Relaxed surfaces of GaIn7Se8 (R3m)

Miller indices refer to the conventional cell with roughly a = 8.0 Å, c = 25.9 Å. A slab's termination, or an adsorbate's site, needn't be the most stable one. Unless it was free, the lattice is the bulk crystal's, which may come from another functional.

A (0001) slab (2 Ga, 14 In and 16 Se atoms), relaxed in r2SCAN with the first 16 atoms held:
32
Lattice="8.0191 0 0 -4.0095 6.9447 0 0 0 28.4203" pbc="T T F"
In 4.01 2.315 11.115
In 0 2.297 11.292
In -2.02 5.796 11.292
In 2.02 5.796 11.292
Se 4.01 0.044 12.499
Se 2.043 3.45 12.499
Se 5.976 3.45 12.499
Se 0 0 12.597
Se 0 4.63 15.824
Se 1.913 1.104 15.968
Se 6.106 1.104 15.968
Se 4.01 4.736 15.968
Ga 0 0 17.114
In -1.975 3.489 17.157
In 1.975 3.489 17.157
In 0 6.911 17.157
Se 0 0 7.165
Se 4.01 0.107 7.315
Se 2.097 3.419 7.315
Se 5.922 3.419 7.315
In 0 2.279 8.504
Ga 4.01 2.315 8.459
In -2.036 5.805 8.504
In 2.036 5.805 8.504
In 0 0 19.77
In -1.988 3.482 19.945
In 1.988 3.482 19.945
In 0 6.926 19.945
Se 1.969 1.137 21.15
Se 6.05 1.137 21.15
Se 4.01 4.671 21.15
Se 0 4.63 21.255

A (11-20) slab (3 Ga, 21 In and 24 Se atoms), relaxed in r2SCAN:
48
Lattice="9.8144 0 0 3.2622 12.2468 0 0 0 26.5527" pbc="T T F"
Se 4.208 1.032 7.02
Se 12.435 10.467 7.235
In 4.856 9.562 7.74
In 7.28 10.925 7.685
In 9.796 0.079 9.039
In 2.469 1.444 8.979
Se 7.623 1.433 9.113
Se 2.475 4.006 9.063
Se 9.241 10.058 9.225
Se 4.421 7.42 9.298
In 8.764 7.575 9.742
Ga 6.439 6.322 9.86
In 8.356 2.829 11.113
In 10.791 4.189 11.125
Se 4.06 0.896 11.206
Se 6.06 4.44 11.229
Se 10.761 6.937 11.223
In 5.007 9.23 11.346
In 7.505 10.572 11.303
Se 2.899 10.751 11.328
In 2.403 1.244 13.276
Se 7.826 1.329 13.276
Se 2.525 3.892 13.276
In 6.663 6.048 13.276
In 9.152 7.391 13.276
Se 4.445 7.512 13.276
Se 9.191 10.049 13.276
Ga 3.342 12.226 13.276
In 5.007 9.23 15.207
In 7.505 10.572 15.25
Se 2.899 10.751 15.224
Se 4.06 0.896 15.347
Se 6.06 4.44 15.324
Se 10.761 6.937 15.33
In 8.356 2.829 15.439
In 10.791 4.189 15.428
Ga 6.439 6.322 16.693
In 8.764 7.575 16.81
Se 4.421 7.42 17.254
Se 9.241 10.058 17.328
Se 7.623 1.433 17.44
In 9.796 0.079 17.514
Se 2.475 4.006 17.489
In 2.469 1.444 17.574
In 4.856 9.562 18.813
In 7.28 10.925 18.868
Se 12.435 10.467 19.317
Se 4.208 1.032 19.533

A (01-15) slab (3 Ga, 21 In and 24 Se atoms), relaxed in r2SCAN with the first 20 atoms held:
48
Lattice="8.0191 0 0 4.0095 14.4519 0 0 0 26.7907" pbc="T T F"
Se 1.967 1.11 11.304
Se 6.052 1.11 11.304
Se 1.913 6.87 11.328
Se 6.106 6.87 11.328
Ga 8.019 6.671 12.907
In 4.01 6.67 12.963
In 6.03 11.155 13.091
In 10.008 11.155 13.091
Se 4.01 4.045 13.26
Se 8.019 4.216 13.312
Se 4.01 12.833 13.344
Se 8.019 12.856 13.448
In 2.034 3.93 15.011
In 5.985 3.93 15.011
In 8.019 8.261 15.033
In 4.01 8.353 15.186
Se 2.097 1.308 15.487
Se 5.922 1.308 15.487
Se 6.052 9.999 15.462
Se 9.986 9.999 15.462
Se 5.897 13.114 7.479
Se 10.141 13.114 7.479
Se 4.01 2.364 7.583
Se 8.019 2.588 7.798
In 1.981 1.226 8.536
In 6.038 1.226 8.536
Ga 4.01 12.378 8.854
In 8.019 12.357 8.857
Se 8.019 9.69 9.057
Se 4.01 9.873 9.112
In 6.04 9.54 10.8
In 9.998 9.54 10.8
In 4.01 13.864 10.968
In 8.019 13.95 11.091
In 8.019 0.929 17.013
Ga 4.01 1.001 16.982
In 2.035 5.621 17.26
In 5.984 5.621 17.26
Se 8.019 7.259 17.546
Se 4.01 7.308 17.659
Se 8.019 13.269 17.901
Se 4.01 13.149 18.288
In 4.01 2.779 19.007
In 8.019 2.982 18.964
In 6.127 14.393 19.648
In 9.911 14.393 19.648
Se 2.047 4.449 19.717
Se 5.972 4.449 19.717

A (01-18) slab (4 Ga, 28 In and 32 Se atoms), relaxed in r2SCAN with the first 38 atoms held:
64
Lattice="8.0191 0 0 0 20.4413 0 0 0 29.3932" pbc="T T F"
Se 4.01 0.5 11.427
Se 0 0.658 11.512
Ga 0 3.144 11.616
In 4.01 3.131 11.67
Se 2.043 12.174 11.854
Se 5.976 12.174 11.854
In 1.989 7.496 12.707
In 6.03 7.496 12.707
Se 2.097 17.809 13.05
Se 5.922 17.809 13.05
In 2.034 0.032 13.118
In 5.985 0.032 13.118
Se 4.01 9.088 13.296
Se 0 9.089 13.403
In 0 4.267 14.02
In 4.01 4.326 14.189
Se 0 14.65 14.367
Se 4.01 14.807 14.452
In 0 17.281 14.61
Ga 4.01 17.293 14.556
Se 1.967 5.882 14.794
Se 6.052 5.882 14.794
In 2.02 1.205 15.647
In 5.999 1.205 15.647
Se 1.913 11.517 15.99
Se 6.106 11.517 15.99
In 1.975 14.181 16.058
In 6.044 14.181 16.058
Se 0 2.796 16.236
Se 4.01 2.798 16.343
In 4.01 18.417 16.96
In 0 18.476 17.129
Se 4.01 8.358 17.307
Se 0 8.516 17.392
Ga 0 11.002 17.496
In 4.01 10.989 17.55
Se 2.043 20.032 17.734
Se 5.976 20.032 17.734
Se 2.168 10.287 7.818
Se 5.851 10.287 7.818
Ga 4.01 8.966 8.148
Se 4.01 6.62 8.532
Se 0 6.717 8.493
In 0 9.318 8.895
Se 1.908 3.606 10.107
Se 6.111 3.606 10.107
In 1.944 6.257 10.207
In 6.075 6.257 10.207
In 0 10.744 11.332
In 4.01 10.815 11.314
In 2.002 15.325 18.597
In 6.017 15.325 18.597
In 2.048 8.746 19.076
In 5.971 8.746 19.076
Se 4.01 16.937 19.173
Se 0 16.92 19.279
In 0 12.087 19.96
In 4.01 12.016 20.186
Se 1.999 13.689 20.668
Se 6.02 13.689 20.668
In 1.911 9.007 21.935
In 6.108 9.007 21.935
Se 0 10.844 22.311
Se 4.01 10.619 22.447

A (01-18) slab (4 Ga, 28 In and 32 Se atoms), relaxed in r2SCAN with the first 38 atoms held:
64
Lattice="8.0191 0 0 0 20.4413 0 0 0 29.3932" pbc="T T F"
Se 4.01 0.5 11.427
Se 0 0.658 11.512
Ga 0 3.144 11.616
In 4.01 3.131 11.67
Se 2.043 12.174 11.854
Se 5.976 12.174 11.854
In 1.989 7.496 12.707
In 6.03 7.496 12.707
Se 2.097 17.809 13.05
Se 5.922 17.809 13.05
In 2.034 0.032 13.118
In 5.985 0.032 13.118
Se 4.01 9.088 13.296
Se 0 9.089 13.403
In 0 4.267 14.02
In 4.01 4.326 14.189
Se 0 14.65 14.367
Se 4.01 14.807 14.452
In 0 17.281 14.61
Ga 4.01 17.293 14.556
Se 1.967 5.882 14.794
Se 6.052 5.882 14.794
In 2.02 1.205 15.647
In 5.999 1.205 15.647
Se 1.913 11.517 15.99
Se 6.106 11.517 15.99
In 1.975 14.181 16.058
In 6.044 14.181 16.058
Se 0 2.796 16.236
Se 4.01 2.798 16.343
In 4.01 18.417 16.96
In 0 18.476 17.129
Se 4.01 8.358 17.307
Se 0 8.516 17.392
Ga 0 11.002 17.496
In 4.01 10.989 17.55
Se 2.043 20.032 17.734
Se 5.976 20.032 17.734
Se 2.164 10.294 7.79
Se 5.855 10.294 7.79
Ga 4.01 8.985 8.145
Se 4.01 6.636 8.542
Se 0 6.725 8.493
In 0 9.333 8.886
Se 1.906 3.607 10.109
Se 6.113 3.607 10.109
In 1.941 6.262 10.206
In 6.078 6.262 10.206
In 0 10.742 11.322
In 4.01 10.817 11.307
In 1.992 15.327 18.596
In 6.027 15.327 18.596
In 2.047 8.796 19.06
In 5.972 8.796 19.06
Se 4.01 16.926 19.174
Se 0 16.926 19.284
In 0 12.043 19.976
In 4.01 12.061 20.173
Se 1.977 13.692 20.673
Se 6.042 13.692 20.673
In 2.001 9.032 21.909
In 6.018 9.032 21.909
Se 0 10.756 22.32
Se 4.01 10.719 22.46
